Relaxed point defects in KSbO3 (R-3)

Each is one defect in a periodic cell, named by the atoms that it adds and removes. Nearby atoms may have rearranged, and its site needn't be the most stable one. Unless it was free, the lattice is the bulk crystal's, which may come from another functional.

Sb in place of one O atom (K12O35Sb13, charge +2, atomic moments summing to 0.8 μB), loosely relaxed in r2SCAN:
60
Lattice="-2.6986 -7.7903 6.103 -8.0959 1.5581 6.103 -8.0959 -1.5581 -6.103" pbc="T T T"
O -9.801 -1.163 -4.221
Sb -8.167 -1.707 -3.261
O -11.892 -1.093 -2.275
O -8.805 -3.18 -2.005
O -9.208 -6.013 -1.926
K -11.035 -3.012 -0.565
K -5.369 -3.362 -0.325
K -10.62 -6.079 0.423
K -8.27 -1.787 0.428
K -2.435 -1.672 0.489
K -13.56 -1.458 0.465
O -9.738 -8.355 1.44
O -15.849 -1.75 1.747
O -4.835 -1.702 1.788
O -12.892 -6.16 1.928
O -15.083 -4.361 1.927
O -12.403 -3.314 1.941
O -7.155 0.155 1.852
O -12.298 0.429 1.893
O -7.814 -6.181 2.023
O -4.401 -4.515 1.963
O -7.025 -3.456 1.992
O -10.255 -1.502 2.009
O -9.778 -4.325 2.083
Sb -8.343 -7.916 2.764
Sb -5.412 -0.077 2.796
Sb -2.719 -4.803 3.007
Sb -13.486 -4.556 3.039
Sb -13.272 -7.644 3.148
Sb -16.271 -3.21 3.065
Sb -5.369 -3.181 3.098
Sb -10.779 0.06 3.132
Sb -8.142 -4.595 3.192
Sb -10.823 -3.015 3.165
O -5.727 -1.516 4.139
O -11.712 -8.087 4.194
O -3.131 -6.309 4.246
O -13.939 -6.146 4.229
O -3.736 -3.522 4.183
O -14.639 -3.397 4.196
O -11.457 -1.434 4.238
O -9.122 0.219 4.234
O -6.517 -4.282 4.308
O -11.955 -4.223 4.269
O -9.212 -3.33 4.308
O -6.315 -8.015 4.534
O -8.558 -6.044 4.65
K -16.194 -6.314 5.453
Sb -7.985 -7.705 5.644
K -7.862 -1.587 5.584
K -5.13 -5.943 5.721
K -11.054 -6.088 5.77
K -8.21 -4.403 6.641
K -13.752 -4.755 6.666
O -7.242 -6.837 7.334
O -10.274 -4.812 8.012
O -9.715 -2.08 7.955
O -12.464 -6.446 8.148
Sb -10.781 -6.31 9.209
O -9.054 -6.615 10.123

Sb in place of one O atom (K12O35Sb13, charge +4, atomic moments summing to 0.7 μB), loosely relaxed in r2SCAN:
60
Lattice="-2.6986 -7.7903 6.103 -8.0959 1.5581 6.103 -8.0959 -1.5581 -6.103" pbc="T T T"
O -9.934 -1.239 -4.336
Sb -8.332 -1.676 -3.344
O -11.889 -1.149 -2.152
O -8.537 -3.051 -1.961
O -9.176 -5.907 -1.891
K -10.903 -3.101 -0.542
K -5.381 -3.311 -0.419
K -10.689 -6.167 0.447
K -2.548 -1.798 0.399
K -8.278 -1.746 0.429
K -13.447 -1.476 0.517
O -12.973 -6.226 1.822
O -15.765 -1.645 1.768
O -4.864 -1.57 1.802
O -9.746 -8.241 1.947
O -4.31 -4.413 1.887
O -15.075 -4.317 1.872
O -12.367 -3.398 1.863
O -6.967 -3.42 1.912
O -10.276 -1.552 1.924
O -7.079 0.225 1.865
O -9.72 -4.322 1.962
O -12.354 0.446 2.008
O -7.706 -6.217 2.098
Sb -13.427 -7.686 3.029
Sb -2.659 -4.726 2.999
Sb -13.472 -4.614 2.961
Sb -5.446 -0.07 3.004
Sb -8.149 -7.797 3.116
Sb -8.107 -4.543 3.073
Sb -16.176 -3.177 3.072
Sb -5.341 -3.185 3.065
Sb -10.821 -3.086 3.096
Sb -10.747 -0.021 3.053
O -11.777 -8.129 4.035
O -14.013 -6.188 4.137
O -3.121 -6.233 4.232
O -11.918 -4.329 4.176
O -6.509 -4.344 4.214
O -3.729 -3.489 4.161
O -14.552 -3.427 4.162
O -9.188 -3.368 4.234
O -5.783 -1.591 4.18
O -11.402 -1.505 4.185
O -9.192 0.306 4.234
O -6.608 -8.127 4.514
O -8.58 -6.279 4.576
K -16.221 -6.265 5.57
K -5.208 -6.05 5.599
K -7.927 -1.513 5.594
K -11.116 -6.157 5.709
Sb -8.12 -7.749 6.079
K -8.198 -4.372 6.538
K -13.695 -4.693 6.624
O -7.229 -6.719 7.558
O -10.235 -4.763 8.011
O -9.644 -1.972 7.987
O -12.446 -6.478 8.09
Sb -10.807 -6.235 9.207
O -9.154 -6.631 10.253

Sb in place of one O atom (K12O35Sb13, charge +6, atomic moments summing to 0.9 μB), loosely relaxed in r2SCAN:
60
Lattice="-2.6986 -7.7903 6.103 -8.0959 1.5581 6.103 -8.0959 -1.5581 -6.103" pbc="T T T"
O -9.665 -1.11 -3.591
Sb -7.928 -1.807 -3.083
O -12.049 -1.087 -2.075
O -9.261 -5.998 -1.907
O -8.646 -3.17 -1.913
O -6.529 -1.277 -1.704
K -11.013 -3.131 -0.607
K -5.28 -3.454 -0.456
Sb -5.411 -0.16 0.017
K -8.458 -1.74 0.376
K -10.727 -6.179 0.467
K -13.429 -1.45 0.454
K -2.305 -1.449 0.532
O -6.827 0.144 1.448
O -13.08 -6.242 1.75
O -9.761 -4.093 1.706
O -6.924 -3.268 1.721
O -12.494 -3.403 1.794
O -4.734 -1.557 1.782
O -10.494 -1.477 1.808
O -15.199 -4.472 1.909
O -4.375 -4.481 1.868
O -15.648 -1.702 1.853
O -9.767 -8.11 2.096
O -7.868 -6.103 2.151
Sb -8.163 -4.296 2.799
Sb -13.77 -7.655 2.862
Sb -13.525 -4.631 2.925
Sb -2.72 -4.716 2.967
Sb -5.363 -3.202 2.992
Sb -10.932 -3.04 2.984
Sb -5.495 -0.104 2.963
Sb -10.867 -0.005 3.03
Sb -16.244 -3.273 3.092
Sb -8.176 -7.698 3.187
O -6.651 -4.294 4.046
O -11.929 -4.351 4.067
O -3.807 -3.498 4.128
O -9.272 -3.366 4.089
O -5.91 -1.618 4.066
O -13.919 -6.25 4.167
O -3.264 -6.197 4.226
O -14.614 -3.516 4.167
O -11.407 -1.503 4.164
O -9.256 0.279 4.165
O -6.604 -8.104 4.427
O -8.664 -6.568 4.803
K -16.288 -6.354 5.512
K -5.378 -5.881 5.503
K -7.999 -1.566 5.596
K -11.196 -6.145 5.664
K -8.338 -4.435 6.416
K -13.849 -4.736 6.614
O -7.097 -6.706 7.643
O -12.513 -6.51 8.018
O -10.314 -4.787 7.995
O -9.711 -1.941 7.977
O -15.195 -7.262 8.125
Sb -10.994 -6.156 9.213
O -9.312 -6.673 10.058

Sb in place of one K atom (K11O36Sb13, charge +4), loosely relaxed in r2SCAN:
60
Lattice="-2.6986 -7.7903 6.103 -8.0959 1.5581 6.103 -8.0959 -1.5581 -6.103" pbc="T T T"
O -7.795 -3.063 -3.532
O -9.699 -1.222 -3.268
Sb -7.953 -1.484 -2.339
O -9.238 -5.974 -1.918
O -12.146 -1.114 -1.894
O -6.169 -1.171 -1.585
O -8.153 -2.869 -0.804
O -8.772 -0.463 -0.77
K -10.932 -3.079 -0.637
K -5.158 -3.262 -0.539
K -10.734 -6.404 0.466
K -13.858 -1.577 0.593
K -2.447 -1.23 0.619
Sb -8.167 -1.606 0.729
O -9.746 -4.363 1.707
O -15.074 -4.288 1.748
O -12.362 -3.401 1.727
O -9.887 -1.595 1.704
O -7.225 -0.117 1.71
O -13.044 -6.327 1.828
O -7.658 -6.289 1.778
O -4.379 -4.386 1.808
O -7.205 -3.052 1.784
O -4.758 -1.61 1.826
O -12.485 0.294 1.865
O -9.833 -8.131 2.336
Sb -8.163 -4.706 2.839
Sb -13.441 -4.657 2.862
Sb -2.744 -4.696 2.922
Sb -10.771 -3.172 2.908
Sb -5.465 -0.104 2.885
Sb -10.804 0.066 2.872
Sb -5.349 -3.101 2.982
Sb -8.046 -7.765 3.149
Sb -13.778 -7.714 3.075
Sb -16.176 -3.339 3.068
O -6.51 -4.383 3.846
O -11.311 -1.549 3.838
O -11.877 -4.369 4.019
O -9.18 -3.468 4.026
O -9.199 0.269 4.045
O -6.307 -8.005 4.066
O -3.295 -6.218 4.105
O -14.043 -6.145 4.147
O -14.533 -3.521 4.109
O -3.772 -3.468 4.103
O -5.973 -1.579 4.094
O -8.546 -6.14 4.156
K -5.467 -6.042 5.501
K -8.218 -1.632 5.494
K -16.221 -6.398 5.597
K -10.682 -5.903 5.612
K -13.586 -4.708 6.429
K -8.056 -4.637 6.438
O -12.413 -6.531 7.841
O -7.056 -6.654 7.855
O -10.243 -4.719 7.938
O -9.674 -1.911 7.965
Sb -10.921 -6.194 9.084
O -9.235 -6.566 9.941

Sb in place of one K atom (K11O36Sb13, charge +2), loosely relaxed in r2SCAN:
60
Lattice="-2.6986 -7.7903 6.103 -8.0959 1.5581 6.103 -8.0959 -1.5581 -6.103" pbc="T T T"
O -9.727 -1.214 -4.159
Sb -8.094 -1.555 -3.041
O -9.154 -5.973 -1.962
O -8.628 -3.112 -1.882
O -6.469 -1.26 -1.88
O -11.867 -1.229 -1.885
K -10.778 -3.097 -0.453
K -5.33 -3.139 -0.498
K -10.765 -6.25 0.429
K -13.534 -1.563 0.475
K -2.658 -1.525 0.472
Sb -8.055 -1.568 1.069
O -9.671 -8.096 1.936
O -12.943 -6.232 1.892
O -7.515 -6.236 1.921
O -4.362 -4.353 1.906
O -15.082 -4.285 1.86
O -9.689 -4.35 1.908
O -12.31 -3.372 1.916
O -15.673 -1.55 1.922
O -4.865 -1.583 1.893
O -12.369 0.298 1.907
O -7.148 -3.137 1.991
O -9.861 -1.578 2.001
O -7.176 0.007 2.006
Sb -13.488 -4.655 2.978
Sb -8.104 -4.723 3.042
Sb -2.66 -4.678 2.971
Sb -10.773 0.047 3.036
Sb -5.319 -0.02 3.042
Sb -13.467 -7.759 3.108
Sb -8.088 -7.813 3.106
Sb -10.762 -3.192 3.139
Sb -16.171 -3.102 3.091
Sb -5.305 -3.092 3.13
O -6.449 -4.382 4.073
O -11.298 -1.547 4.077
O -11.849 -8.095 4.228
O -6.441 -8.104 4.2
O -14.047 -6.186 4.163
O -8.598 -6.231 4.22
O -3.258 -6.178 4.181
O -11.885 -4.402 4.196
O -9.137 -3.483 4.233
O -14.525 -3.427 4.173
O -3.678 -3.416 4.171
O -5.868 -1.539 4.228
O -9.196 0.338 4.235
K -10.757 -6.235 5.643
K -16.179 -6.249 5.651
K -5.405 -6.208 5.686
K -8.079 -1.544 5.675
K -13.472 -4.72 6.505
K -8.055 -4.627 6.572
O -12.355 -6.568 8
O -7.021 -6.55 8.013
O -10.244 -4.76 8
O -9.676 -1.888 7.971
Sb -10.831 -6.198 9.242
O -9.142 -6.544 10.179

Sb in place of one K atom (K11O36Sb13, charge +5, atomic moments summing to 0.9 μB), loosely relaxed in r2SCAN:
60
Lattice="-2.6986 -7.7903 6.103 -8.0959 1.5581 6.103 -8.0959 -1.5581 -6.103" pbc="T T T"
O -7.797 -3.101 -3.583
O -9.689 -1.222 -3.279
Sb -7.913 -1.486 -2.507
O -9.248 -5.969 -1.935
O -12.118 -1.109 -1.89
O -6.2 -1.187 -1.642
O -8.267 -2.742 -0.795
O -8.814 -0.635 -0.766
K -10.979 -3.082 -0.593
K -5.116 -3.251 -0.522
K -10.743 -6.35 0.43
K -13.821 -1.571 0.565
K -2.447 -1.225 0.609
Sb -8.151 -1.603 0.883
O -15.057 -4.35 1.742
O -9.745 -4.335 1.721
O -9.898 -1.585 1.745
O -7.195 -0.088 1.694
O -7.646 -6.262 1.776
O -4.396 -4.386 1.82
O -12.365 -3.399 1.766
O -7.187 -3.084 1.76
O -4.76 -1.614 1.83
O -12.999 -6.321 1.864
O -12.463 0.31 1.859
O -9.788 -8.118 2.239
Sb -13.438 -4.654 2.892
Sb -8.18 -4.713 2.863
Sb -2.756 -4.701 2.913
Sb -5.431 -0.099 2.894
Sb -10.796 0.077 2.891
Sb -16.183 -3.392 3.012
Sb -10.779 -3.17 2.951
Sb -5.339 -3.101 3.005
Sb -13.774 -7.698 3.071
Sb -8.018 -7.747 3.116
O -6.529 -4.369 3.856
O -11.317 -1.534 3.853
O -9.178 -3.464 4.046
O -6.312 -7.992 4.075
O -8.593 -6.165 4.145
O -3.294 -6.21 4.114
O -11.89 -4.349 4.07
O -14.568 -3.497 4.109
O -3.765 -3.469 4.112
O -5.978 -1.569 4.09
O -9.186 0.273 4.052
O -14.023 -6.145 4.177
K -5.456 -6.017 5.514
K -8.203 -1.629 5.511
K -16.236 -6.381 5.599
K -10.739 -5.986 5.605
K -13.581 -4.706 6.446
K -8.093 -4.665 6.423
O -7.033 -6.656 7.849
O -12.387 -6.562 7.832
O -10.266 -4.723 7.922
O -9.681 -1.932 7.932
Sb -10.917 -6.177 9.1
O -9.213 -6.555 9.922

Sb in place of one K atom (K11O36Sb13, charge +3, atomic moments summing to 0.8 μB), loosely relaxed in r2SCAN:
60
Lattice="-2.6986 -7.7903 6.103 -8.0959 1.5581 6.103 -8.0959 -1.5581 -6.103" pbc="T T T"
O -7.683 -3.019 -4
O -9.705 -1.105 -3.539
Sb -8 -1.602 -2.64
O -9.163 -6.04 -1.97
O -12.075 -1.12 -1.923
O -6.273 -1.324 -1.708
O -8.534 -3.235 -1.621
O -8.827 -0.727 -0.922
K -10.922 -3.042 -0.572
K -5.106 -3.222 -0.464
K -10.79 -6.321 0.453
K -13.719 -1.588 0.48
K -2.476 -1.256 0.609
Sb -8.123 -1.554 0.791
O -13.121 -6.237 1.804
O -9.696 -4.369 1.772
O -15.131 -4.225 1.834
O -12.331 -3.38 1.769
O -7.109 -3.227 1.848
O -9.89 -1.564 1.776
O -7.231 0.005 1.777
O -7.583 -6.302 1.871
O -4.36 -4.393 1.879
O -4.798 -1.604 1.859
O -12.465 0.282 1.893
O -9.819 -8.038 2.272
Sb -8.12 -4.732 2.933
Sb -13.495 -4.584 2.892
Sb -5.461 -0.082 2.922
Sb -10.791 0.045 2.918
Sb -13.788 -7.658 3.03
Sb -2.684 -4.677 2.962
Sb -10.748 -3.192 2.968
Sb -5.337 -3.12 3.05
Sb -16.201 -3.117 3.15
Sb -8.062 -7.805 3.171
O -11.281 -1.57 3.912
O -11.873 -4.401 4.036
O -6.493 -4.375 3.999
O -6.358 -8.089 4.145
O -3.284 -6.205 4.134
O -9.157 -3.482 4.097
O -14.492 -3.416 4.139
O -5.976 -1.564 4.126
O -9.191 0.291 4.089
O -8.544 -6.194 4.226
O -14.027 -6.131 4.174
O -3.745 -3.453 4.158
K -5.456 -6.112 5.544
K -16.228 -6.341 5.647
K -10.749 -6.053 5.6
K -8.205 -1.584 5.603
K -13.563 -4.675 6.454
K -8.069 -4.578 6.491
O -7.107 -6.618 7.863
O -12.422 -6.524 7.889
O -10.265 -4.717 7.935
O -9.717 -1.805 8.034
Sb -10.901 -6.177 9.118
O -9.213 -6.545 10.015

One interstitial K atom (K29O84Sb28, charge +1), relaxed in r2SCAN:
141
Lattice="10.7946 9.3484 0 -2.6986 14.0225 0 2.6986 7.7903 12.206" pbc="T T T"
K -0.004 3.108 0.423
K 2.707 7.796 0.423
K 0.002 12.485 0.431
K 5.381 12.462 0.432
K 2.71 17.133 0.431
K 8.086 17.152 0.423
K 8.096 7.795 0.484
O 1.091 5.005 1.842
O 0.515 7.804 1.842
O 9.174 15.256 1.844
O 3.808 5.945 1.903
O 5.934 7.772 1.907
O 3.744 9.672 1.914
O 9.153 9.68 1.907
O 1.086 10.629 1.911
O 6.483 10.615 1.91
O 3.239 12.446 1.923
O 8.634 12.433 1.903
O 6.445 14.332 1.913
O 1.054 14.351 1.923
O -1.601 15.3 1.916
O 3.794 15.291 1.925
O 0.556 17.123 1.913
O 5.947 17.113 1.916
O 3.759 19.013 1.91
O 9.14 19.034 1.903
O 6.495 19.961 1.908
O 8.642 21.805 1.91
Sb 2.711 4.689 2.982
Sb -0.003 6.239 2.957
Sb -0.018 9.367 2.981
Sb 5.389 9.351 2.997
Sb 2.695 14.028 3.012
Sb 8.091 14.009 2.982
Sb 5.401 18.698 2.998
Sb 8.093 23.384 2.998
Sb 5.407 6.234 3.096
Sb 2.686 10.908 3.102
Sb 8.084 10.904 3.097
Sb -0.001 15.597 3.104
Sb 5.402 15.579 3.103
Sb 8.09 20.275 3.097
O 1.638 5.98 4.115
O 9.745 14.298 4.119
O 10.201 17.139 4.119
O 4.883 7.812 4.192
O 1.579 9.626 4.18
O 6.986 9.653 4.189
O 4.313 10.561 4.203
O 9.712 10.57 4.193
O 2.154 12.488 4.201
O 7.555 12.491 4.191
O 4.3 14.33 4.202
O -1.115 14.36 4.204
O 1.631 15.267 4.203
O 7.067 15.26 4.181
O -0.561 17.199 4.18
O 4.89 17.162 4.203
O 1.596 19.005 4.19
O 6.988 19.03 4.193
O 4.339 19.928 4.19
O 9.731 19.939 4.191
O 7.556 21.851 4.19
K 5.355 12.443 5.643
K -0.004 12.516 5.645
K 2.741 17.123 5.643
K 5.394 21.815 5.647
K 2.82 7.873 5.654
K 10.794 12.323 5.656
K 7.971 17.212 5.651
K 10.8 15.581 6.101
K 10.791 18.841 6.549
K 5.442 9.372 6.56
K 7.975 13.948 6.552
K 2.701 14.025 6.557
K 0.128 18.625 6.554
K 5.36 18.72 6.561
K 8.095 23.324 6.56
O 3.242 9.325 8.014
O 1.081 11.247 8.01
O 6.48 11.255 8.002
O 3.807 12.164 8.014
O 9.214 12.19 8.024
O 0.54 13.989 8.014
O 5.912 14.004 8.011
O 3.758 15.91 8.013
O 1.11 16.808 8.011
O 6.5 16.835 8.013
O 8.654 18.642 8.024
O 3.207 18.677 8
O 1.028 20.578 8.024
O 6.465 20.573 8.004
O 3.796 21.508 8.003
O 9.21 21.481 8.001
O 5.939 23.35 8.004
O 9.159 25.248 8.013
O 11.389 14.025 8.084
O 9.159 15.84 8.085
O 11.844 16.868 8.085
Sb 2.71 10.913 9.106
Sb 5.389 15.582 9.107
Sb 8.097 20.243 9.102
Sb 2.693 20.259 9.101
Sb 5.408 24.929 9.103
Sb 10.8 24.914 9.107
Sb 2.703 7.807 9.222
Sb 5.404 12.466 9.206
Sb 10.798 15.577 9.245
Sb 2.697 17.14 9.206
Sb 8.084 17.129 9.221
Sb 5.4 21.81 9.195
Sb 10.798 21.804 9.206
Sb 8.112 26.471 9.221
O 2.16 9.384 10.3
O 4.311 11.203 10.294
O 1.642 12.137 10.297
O 7.049 12.144 10.29
O 4.861 14.046 10.297
O 1.601 15.88 10.296
O 6.989 15.871 10.299
O 4.339 16.826 10.293
O 2.151 18.725 10.288
O 7.541 18.716 10.292
O 4.301 20.547 10.281
O 9.697 20.541 10.289
O 1.65 21.505 10.292
O 7.042 21.489 10.283
O 4.855 23.392 10.283
O 10.249 23.383 10.294
O 7.01 25.209 10.293
O 9.75 26.154 10.3
O 10.276 14.013 10.359
O 12.414 15.908 10.359
O 9.704 16.812 10.36
K 2.698 14.021 11.717
K 8.086 14.019 11.781
K 5.39 18.705 11.773
K 10.798 18.708 11.781
K 2.71 23.378 11.773
K 8.097 23.356 11.775
K 10.805 28.035 11.78

One O vacancy (K28O83Sb28, charge +2), relaxed in r2SCAN:
139
Lattice="10.7946 9.3484 0 -2.6986 14.0225 0 2.6986 7.7903 12.206" pbc="T T T"
K 8.066 7.716 0.359
K 2.676 7.818 0.388
K 0.019 12.455 0.436
K 5.397 12.481 0.39
K 8.093 17.117 0.401
K 2.801 17.156 0.372
K 0.056 3.023 0.488
O 9.055 9.695 1.82
O 0.546 17.236 1.784
O 1.042 4.981 1.929
O 3.8 6.023 1.913
O 0.562 7.743 1.912
O 5.988 7.785 1.924
O 3.755 9.639 1.911
O 1.106 10.6 1.905
O 6.445 10.659 1.93
O 3.267 12.414 1.902
O 8.659 12.446 1.941
O 6.443 14.332 1.937
O 1.161 14.431 1.864
O 9.18 15.29 1.914
O 5.956 17.125 1.935
O 3.765 19.026 1.917
O 9.174 18.982 1.902
O 8.556 21.75 1.877
O 3.791 15.309 1.963
O 6.493 19.982 1.969
O -1.462 15.039 2.482
Sb 7.838 23.228 2.927
Sb 2.7 4.792 2.986
Sb 0.035 9.324 2.993
Sb 5.388 9.342 3.004
Sb 2.775 13.964 3.008
Sb 8.092 14.046 3.016
Sb 0.27 15.766 2.999
Sb 5.39 18.691 3.029
Sb -0.026 6.239 3.105
Sb 5.427 6.255 3.097
Sb 2.707 10.871 3.093
Sb 8.018 10.957 3.103
Sb 5.414 15.592 3.126
Sb 8.128 20.16 3.108
O -0.461 17.164 4.147
O 1.618 18.977 4.147
O 1.625 5.928 4.208
O 4.862 7.812 4.2
O 1.62 9.618 4.188
O 7.015 9.634 4.177
O 9.717 10.505 4.159
O 4.344 10.59 4.19
O 2.121 12.469 4.157
O 7.558 12.508 4.223
O 4.314 14.307 4.22
O 9.696 14.32 4.196
O 7.046 15.273 4.212
O 4.843 17.16 4.212
O 10.236 17.169 4.185
O 7.008 18.984 4.227
O 4.349 19.936 4.208
O 9.784 19.946 4.164
O 1.597 15.158 4.264
O 7.732 21.828 4.278
K 10.794 12.488 5.648
K 2.716 7.798 5.708
K 5.408 12.444 5.715
K -0.008 12.461 5.696
K 2.707 17.145 5.714
K 8.107 17.124 5.709
K 5.397 21.792 5.694
K 5.397 9.338 6.572
K 2.741 13.997 6.594
K 8.086 14.03 6.574
K 0.014 18.713 6.571
K 5.403 18.681 6.575
K 10.808 18.675 6.56
K 8.026 23.376 6.653
O 3.245 9.315 8.047
O 1.071 11.226 8.012
O 6.446 11.222 8.027
O 3.8 12.148 8.04
O 9.204 12.137 7.978
O 0.538 13.993 7.986
O 5.933 13.988 8.022
O 11.331 13.997 7.991
O 3.765 15.902 8.012
O 9.161 15.906 8.005
O 1.111 16.839 8.005
O 6.503 16.828 8.01
O 11.902 16.835 8.024
O 3.24 18.671 8.022
O 8.642 18.669 8.005
O 1.063 20.574 8.035
O 6.461 20.583 8
O 3.794 21.503 8.028
O 9.205 21.506 7.99
O 5.897 23.336 7.998
O 9.177 25.261 7.971
Sb 2.699 10.894 9.13
Sb 5.403 15.576 9.105
Sb 10.793 15.572 9.095
Sb 2.7 20.244 9.121
Sb 8.1 20.25 9.088
Sb 5.398 24.925 9.093
Sb 10.804 24.927 9.084
Sb 2.697 7.776 9.228
Sb 5.397 12.461 9.225
Sb 2.707 17.132 9.209
Sb 8.099 17.135 9.201
Sb 5.398 21.803 9.207
Sb 10.8 21.808 9.195
Sb 8.1 26.48 9.175
O 2.169 9.357 10.333
O 4.293 11.211 10.33
O 1.627 12.12 10.312
O 7.047 12.129 10.302
O 4.864 14.046 10.308
O 10.24 14.027 10.27
O 1.601 15.869 10.285
O 6.999 15.884 10.295
O 12.389 15.857 10.301
O 4.345 16.813 10.294
O 9.735 16.802 10.293
O 2.17 18.709 10.311
O 7.566 18.721 10.287
O 4.298 20.559 10.315
O 9.69 20.563 10.28
O 1.633 21.467 10.327
O 7.046 21.49 10.281
O 4.891 23.391 10.299
O 10.257 23.393 10.27
O 7.016 25.208 10.26
O 9.733 26.153 10.269
K 8.069 14.035 11.746
K 5.417 18.686 11.74
K 10.752 18.708 11.721
K 2.761 23.364 11.658
K 8.118 23.359 11.743
K 10.797 28.006 11.731
K 2.695 14.001 11.75

One K vacancy (K27O84Sb28, charge -1), loosely relaxed in r2SCAN:
139
Lattice="10.7946 9.3484 0 -2.6986 14.0225 0 2.6986 7.7903 12.206" pbc="T T T"
K -0.016 3.144 0.432
K 2.697 7.791 0.445
K 8.084 7.766 0.427
K 0.028 12.47 0.426
K 5.389 12.479 0.455
K 2.713 17.136 0.456
K 8.085 17.127 0.455
O 9.145 9.661 1.845
O -1.604 15.297 1.845
O 8.65 21.788 1.842
O 1.068 5.001 1.914
O 3.812 5.951 1.924
O 0.546 7.746 1.921
O 5.932 7.773 1.912
O 3.738 9.678 1.92
O 1.097 10.601 1.909
O 6.469 10.599 1.888
O 3.235 12.448 1.938
O 8.617 12.44 1.886
O 6.452 14.345 1.938
O 1.067 14.365 1.886
O 3.797 15.285 1.938
O 9.192 15.275 1.936
O 0.548 17.146 1.89
O 5.938 17.113 1.936
O 3.764 19.022 1.933
O 9.178 19.001 1.884
O 6.508 19.939 1.883
Sb 8.096 23.372 2.941
Sb 2.711 4.693 3.005
Sb 0.01 9.33 3
Sb 5.376 9.351 3.002
Sb 2.679 14.031 3.019
Sb 8.1 14.003 3.017
Sb 5.411 18.711 3.015
Sb 0.003 6.211 3.121
Sb 5.416 6.247 3.121
Sb 2.677 10.914 3.12
Sb 8.08 10.888 3.055
Sb -0.009 15.606 3.055
Sb 5.395 15.581 3.129
Sb 8.122 20.252 3.05
O 9.702 10.547 4.12
O -1.114 14.368 4.118
O 7.606 21.825 4.118
O 1.66 5.934 4.193
O 4.828 7.822 4.19
O 1.609 9.617 4.189
O 6.988 9.633 4.166
O 4.329 10.602 4.199
O 2.081 12.494 4.194
O 7.535 12.459 4.171
O 4.282 14.323 4.218
O 9.729 14.251 4.194
O 7.043 15.245 4.215
O 1.621 15.287 4.175
O 10.24 17.147 4.196
O -0.553 17.179 4.168
O 4.865 17.177 4.215
O 1.621 18.996 4.2
O 7.033 18.995 4.166
O 9.755 19.934 4.163
O 4.384 19.996 4.194
K 2.704 7.794 5.684
K 5.41 12.474 5.687
K 2.698 17.12 5.684
K 8.08 17.152 5.683
K 10.838 12.08 5.758
K -0.375 12.618 5.762
K 5.718 22.057 5.761
K 5.445 9.317 6.529
K 2.628 13.967 6.526
K 8.172 14 6.525
K -0.052 18.682 6.53
K 5.379 18.789 6.523
K 10.808 18.752 6.528
O 3.249 9.335 8.009
O 1.05 11.242 8.032
O 6.455 11.218 8.038
O 3.798 12.179 8.019
O 5.968 14.003 8.018
O 11.325 13.99 8.029
O 3.738 15.878 8.017
O 9.146 15.909 8.013
O 1.078 16.847 8.034
O 11.884 16.85 8.008
O 6.478 16.871 8.015
O 3.241 18.667 8.013
O 8.649 18.692 8.033
O 1.057 20.57 8.007
O 3.81 21.512 8.027
O 9.168 12.198 8.077
O 0.571 14.005 8.077
O 6.444 20.553 8.073
O 9.174 21.549 8.074
O 5.965 23.355 8.07
O 9.136 25.224 8.071
Sb 2.695 10.917 9.107
Sb 5.394 15.585 9.094
Sb 10.789 15.581 9.103
Sb 2.702 20.254 9.102
Sb 8.099 20.275 9.137
Sb 5.403 24.922 9.139
Sb 10.776 24.928 9.137
Sb 2.698 7.794 9.193
Sb 5.4 12.47 9.208
Sb 2.69 17.135 9.204
Sb 8.092 17.151 9.202
Sb 5.405 21.822 9.236
Sb 10.783 21.821 9.239
Sb 8.091 26.478 9.236
O 2.159 9.373 10.288
O 4.293 11.214 10.297
O 1.642 12.141 10.315
O 7.023 12.14 10.317
O 4.853 14.054 10.292
O 10.252 14.056 10.309
O 1.596 15.893 10.315
O 6.994 15.884 10.286
O 12.395 15.884 10.285
O 4.338 16.821 10.287
O 9.731 16.816 10.293
O 2.159 18.722 10.293
O 7.562 18.719 10.311
O 4.292 20.552 10.307
O 9.699 20.553 10.341
O 1.638 21.494 10.285
O 7.028 21.483 10.348
O 4.846 23.393 10.338
O 10.264 23.398 10.349
O 6.987 25.241 10.349
O 9.731 26.173 10.338
K 2.696 14.035 11.77
K 8.086 14.024 11.767
K 5.405 18.695 11.767
K 10.798 18.681 11.757
K 2.68 23.378 11.757
K 8.095 23.374 11.785
K 10.806 28.057 11.754
